Relaxed point defects in CdS (P63mc)

Each is one defect in a periodic cell, named by the atoms that it adds and removes. Nearby atoms may have rearranged, and its site needn't be the most stable one. Unless it was free, the lattice is the bulk crystal's, which may come from another functional.

One interstitial Zn atom (Cd48S48Zn, charge +2), relaxed in r2SCAN+rVV10:
97
Lattice="0 0 13.4667 12.4345 7.179 0 0 14.3581 0" pbc="T T T"
Zn 0.01 14.361 2.257
S 0.012 2.262 2.53
S 4.254 2.455 2.464
S 2.108 5.915 2.506
S 6.274 6.042 2.507
S 0.01 9.456 2.465
S 4.081 9.59 2.507
S 8.197 9.636 2.465
S 10.35 13.094 2.506
S 1.967 13.232 2.531
S 6.178 13.222 2.506
S 8.369 16.767 2.507
S 10.486 20.409 2.532
Cd 4.228 4.823 3.368
Cd 0.012 4.885 3.405
Cd 2.076 8.297 3.367
Cd 6.16 8.427 3.366
Cd 4.239 11.921 3.406
Cd 8.227 12.006 3.366
Cd 10.378 15.477 3.365
Cd 6.29 15.605 3.367
Cd 8.217 19.1 3.4
Cd 10.115 8.53 3.52
Cd 0.011 11.67 3.522
Cd 2.339 15.705 3.524
S 0.004 4.765 5.899
S 4.16 4.781 5.889
S 2.064 8.369 5.887
S 6.219 8.389 5.887
S 4.131 11.976 5.9
S 8.281 11.958 5.887
S 10.374 15.546 5.887
S 6.22 15.568 5.888
S 8.309 19.153 5.897
S 10.352 8.383 5.977
S 0.004 11.949 5.979
S 2.091 15.563 5.979
Cd 2.089 5.978 6.719
Cd 6.22 5.997 6.719
Cd 4.136 9.564 6.718
Cd 6.223 13.176 6.719
Cd 10.351 13.154 6.718
Cd 8.302 16.742 6.718
Cd 0.004 2.4 6.784
Cd 4.184 2.415 6.791
Cd 0 9.529 6.785
Cd 8.257 9.59 6.786
Cd 2.083 13.159 6.785
Cd 10.357 20.335 6.781
S 2.081 5.973 9.246
S 6.233 5.986 9.246
S 4.142 9.576 9.245
S 6.216 13.166 9.246
S 10.369 13.151 9.245
S 8.303 16.756 9.245
S 0.007 2.392 9.306
S 0.005 9.562 9.302
S 8.288 9.575 9.302
S 2.078 13.162 9.307
S 4.16 16.755 9.306
S 10.369 20.34 9.304
Cd 0.008 4.803 10.081
Cd 4.161 4.807 10.074
Cd 2.091 8.358 10.072
Cd 6.201 8.372 10.071
Cd 10.36 8.379 10.106
Cd 0.005 11.953 10.105
Cd 4.166 11.957 10.082
Cd 8.288 11.984 10.072
Cd 10.354 15.536 10.071
Cd 2.086 15.559 10.106
Cd 6.247 15.551 10.074
Cd 8.283 19.135 10.084
S 0.004 4.827 12.624
S 4.148 4.792 12.611
S 8.261 4.769 12.627
S 2.079 8.373 12.609
S 6.212 8.371 12.608
S 4.181 11.945 12.625
S 8.292 11.971 12.609
S 6.225 15.552 12.61
S 10.354 15.552 12.608
S 10.376 8.372 12.658
S 0.001 11.976 12.657
S 2.064 15.548 12.658
Cd 0.004 2.459 13.363
Cd 2.095 5.993 13.431
Cd 6.203 5.992 13.434
Cd 10.312 5.954 13.369
Cd 4.144 9.551 13.433
Cd 8.281 9.575 13.381
Cd 2.129 13.128 13.363
Cd 6.237 13.173 13.431
Cd 10.346 13.171 13.432
Cd 8.29 16.733 13.434
Cd 12.432 16.74 13.382
Cd 4.155 16.755 13.383

One interstitial Zn atom (Cd48S48Zn), relaxed in r2SCAN+rVV10:
97
Lattice="0 0 13.4667 12.4345 7.179 0 0 14.3581 0" pbc="T T T"
Zn 12.431 7.183 1.412
S 4.16 2.404 2.523
S 2.084 6.022 2.531
S 6.204 5.982 2.528
S 0.009 9.568 2.523
S 4.18 9.574 2.529
S 8.289 9.586 2.522
S 6.251 13.155 2.53
S 10.375 13.192 2.529
S 8.277 16.742 2.528
S 0.005 2.484 2.58
S 10.296 5.948 2.586
S 2.148 13.126 2.579
Cd 2.109 1.22 3.388
Cd 8.21 4.741 3.424
Cd 4.132 4.799 3.359
Cd 0.014 4.891 3.424
Cd 2.102 8.409 3.363
Cd 6.235 8.363 3.363
Cd 10.337 8.405 3.393
Cd 0.007 11.932 3.393
Cd 4.236 11.93 3.424
Cd 8.326 11.978 3.362
Cd 6.218 15.538 3.36
Cd 10.355 15.578 3.362
S 2.081 1.203 5.915
S 0.006 4.829 5.949
S 4.141 4.802 5.894
S 8.265 4.776 5.95
S 2.092 8.386 5.896
S 6.22 8.37 5.896
S 10.361 8.386 5.917
S 0.004 11.963 5.917
S 4.181 11.953 5.95
S 8.304 11.982 5.896
S 6.228 15.547 5.894
S 10.354 15.563 5.896
Cd 0.007 2.422 6.72
Cd 4.17 2.41 6.71
Cd 10.35 5.98 6.721
Cd 0.005 9.552 6.718
Cd 8.275 9.591 6.717
Cd 2.096 13.155 6.721
Cd 2.09 6.006 6.759
Cd 6.202 5.991 6.756
Cd 4.16 9.56 6.76
Cd 6.242 13.169 6.759
Cd 10.356 13.183 6.76
Cd 8.286 16.739 6.757
S 4.187 2.417 9.235
S 0.004 9.536 9.244
S 8.261 9.595 9.243
S 0.003 2.401 9.255
S 2.082 5.981 9.289
S 6.22 5.993 9.288
S 10.361 5.984 9.257
S 4.142 9.572 9.291
S 2.079 13.161 9.255
S 6.218 13.171 9.29
S 10.359 13.159 9.29
S 8.299 16.751 9.288
Cd 2.106 1.217 10.021
Cd 10.34 8.394 10.037
Cd 0.002 11.938 10.036
Cd 0.004 4.786 10.101
Cd 4.153 4.789 10.109
Cd 8.294 4.791 10.099
Cd 2.074 8.374 10.11
Cd 6.219 8.383 10.107
Cd 4.144 11.97 10.102
Cd 8.286 11.968 10.109
Cd 6.224 15.56 10.109
Cd 10.367 15.552 10.108
S 2.158 1.248 12.542
S -0.001 4.773 12.64
S 4.162 4.809 12.639
S 8.297 4.793 12.639
S 2.076 8.353 12.64
S 6.191 8.387 12.637
S 10.291 8.418 12.56
S 4.129 11.974 12.639
S 8.266 11.982 12.639
S 10.356 15.527 12.638
S 6.245 15.56 12.639
S 12.432 19.066 12.56
Cd 0.01 2.368 13.393
Cd 4.188 2.418 13.446
Cd 10.374 5.994 13.399
Cd 8.252 9.594 13.447
Cd 2.051 13.186 13.393
Cd 12.432 16.71 13.448
Cd 2.074 5.966 13.465
Cd 6.229 6.001 13.462
Cd 4.125 9.581 13.463
Cd 10.354 13.139 13.463
Cd 6.198 13.174 13.464
Cd 8.309 16.756 13.462

One interstitial Zn atom (Cd48S48Zn, charge +1, atomic moments summing to 0.6 μB), relaxed in r2SCAN+rVV10:
97
Lattice="0 0 13.4667 12.4345 7.179 0 0 14.3581 0" pbc="T T T"
Zn 0.017 0.014 1.638
S 0.013 2.329 2.543
S 4.208 2.43 2.514
S 2.092 5.958 2.533
S 6.255 6.013 2.531
S 10.442 6.029 2.544
S 0.012 9.52 2.517
S 4.125 9.593 2.532
S 8.25 9.608 2.515
S 10.368 13.134 2.532
S 2.02 13.208 2.543
S 6.205 13.191 2.533
S 8.334 16.768 2.531
Cd 0.013 4.818 3.387
Cd 4.192 4.818 3.375
Cd 8.283 4.782 3.383
Cd 2.09 8.343 3.377
Cd 6.191 8.4 3.375
Cd 4.176 11.962 3.386
Cd 8.269 11.995 3.376
Cd 10.369 15.519 3.376
Cd 6.267 15.579 3.375
Cd 2.222 1.286 3.489
Cd 10.24 8.465 3.487
Cd 0.016 11.816 3.487
S 0.007 4.792 5.907
S 4.158 4.796 5.901
S 8.298 4.791 5.905
S 2.081 8.371 5.903
S 6.216 8.383 5.902
S 4.152 11.969 5.908
S 8.289 11.975 5.903
S 10.366 15.55 5.902
S 6.232 15.561 5.902
S 2.088 1.207 5.977
S 10.359 8.386 5.976
S 0.007 11.957 5.976
Cd 2.086 5.983 6.739
Cd 6.225 5.994 6.736
Cd 4.145 9.572 6.739
Cd 6.224 13.174 6.739
Cd 10.361 13.162 6.739
Cd 8.303 16.752 6.736
Cd 0.006 2.42 6.769
Cd 4.188 2.419 6.754
Cd 10.352 5.977 6.768
Cd 0.006 9.533 6.754
Cd 8.26 9.597 6.755
Cd 2.098 13.155 6.769
S 0.004 2.401 9.297
S 2.081 5.978 9.27
S 6.226 5.989 9.267
S 0.006 9.547 9.278
S 4.144 9.573 9.271
S 8.274 9.585 9.278
S 2.082 13.16 9.297
S 6.22 13.168 9.27
S 10.363 13.158 9.27
S 4.173 16.766 9.276
S 8.3 16.752 9.268
S 10.363 20.338 9.296
Cd 2.098 1.211 10.064
Cd 0.005 4.803 10.095
Cd 4.156 4.799 10.095
Cd 2.084 8.366 10.096
Cd 6.211 8.376 10.094
Cd 10.347 8.388 10.069
Cd 0.005 11.942 10.068
Cd 4.163 11.959 10.096
Cd 8.289 11.976 10.096
Cd 10.36 15.546 10.094
Cd 6.235 15.555 10.095
Cd 8.282 19.137 10.094
S 2.114 1.221 12.609
S 0.001 4.812 12.639
S 4.158 4.799 12.63
S 8.27 4.773 12.638
S 2.079 8.36 12.631
S 6.202 8.379 12.629
S 10.327 8.395 12.616
S 0.001 11.921 12.615
S 4.166 11.954 12.64
S 8.28 11.975 12.631
S 10.358 15.538 12.629
S 6.235 15.557 12.63
Cd 0.002 2.419 13.353
Cd 4.182 2.414 13.438
Cd 0.001 9.529 13.442
Cd 8.257 9.59 13.44
Cd 2.094 13.152 13.353
Cd 10.342 20.325 13.359
Cd 2.09 5.98 13.464
Cd 6.213 5.998 13.462
Cd 4.136 9.56 13.464
Cd 6.225 13.175 13.464
Cd 10.346 13.159 13.464
Cd 8.3 16.737 13.463
